Relaxed crystal structures

N3SeS4Cl5 (P21/c), relaxed in r2SCAN+rVV10:
{"group": "P2_1/c", "cell": {"a": 8.401, "b": 17.62, "c": 8.132, "beta": 104.18}, "sites": [["N", "4e", 0.032, 0.0595, 0.367], ["N", "4e", 0.0636, 0.224, 0.1912], ["N", "4e", 0.161, 0.68, 0.1455], ["Se", "4e", 0.4844, 0.5944, 0.6369], ["S", "4e", 0.0927, 0.7426, 0.2476], ["S", "4e", 0.1208, 0.5951, 0.0903], ["S", "4e", 0.1813, 0.0618, 0.2858], ["S", "4e", 0.2029, 0.1678, 0.1742], ["Cl", "4e", 0.1868, 0.5899, 0.5364], ["Cl", "4e", 0.2261, 0.0932, 0.7716], ["Cl", "4e", 0.4594, 0.6074, 0.9062], ["Cl", "4e", 0.4831, 0.7174, 0.5772], ["Cl", "4e", 0.4915, 0.0629, 0.1747]]}

Rb3K3Se2S4 (P-62m), relaxed in r2SCAN+rVV10:
{"group": "P-62m", "cell": {"a": 8.729, "c": 6.043}, "sites": [["Rb", "3f", 0.3684, 0, 0], ["K", "3g", 0.6805, 0, 0.5], ["Se", "2e", 0, 0, 0.1992], ["S", "4h", "1/3", "2/3", 0.3236]]}

Bi4SeS5 (P21/m), relaxed in r2SCAN+rVV10:
{"group": "P2_1/m", "cell": {"a": 11.418, "b": 4.012, "c": 11.17, "beta": 90.57}, "sites": [["Bi", "2e", 0.5158, 0.25, 0.1682], ["Bi", "2e", 0.6659, 0.75, 0.4599], ["S", "2e", 0.6247, 0.75, 0.0544], ["S", "2e", 0.7171, 0.25, 0.3023], ["Se", "2e", 0.444, 0.75, 0.3659], ["Bi", "2e", 0.0143, 0.25, 0.3251], ["Bi", "2e", 0.1584, 0.75, 0.0348], ["S", "2e", 0.1199, 0.75, 0.4427], ["S", "2e", 0.2118, 0.25, 0.1936], ["S", "2e", 0.9503, 0.75, 0.1278]]}

In4SeS5 (P3m1), relaxed in r2SCAN+rVV10:
{"group": "P3m1", "cell": {"a": 3.905, "c": 18.596}, "sites": [["S", "1b", "1/3", "2/3", 0], ["In", "1c", "2/3", "1/3", 0.0657], ["S", "1a", 0, 0, 0.1497], ["In", "1a", 0, 0, 0.2792], ["Se", "1b", "1/3", "2/3", 0.3478], ["S", "1c", "2/3", "1/3", 0.5079], ["In", "1b", "1/3", "2/3", 0.5737], ["S", "1a", 0, 0, 0.6576], ["In", "1a", 0, 0, 0.7874], ["S", "1c", "2/3", "1/3", 0.8452]]}
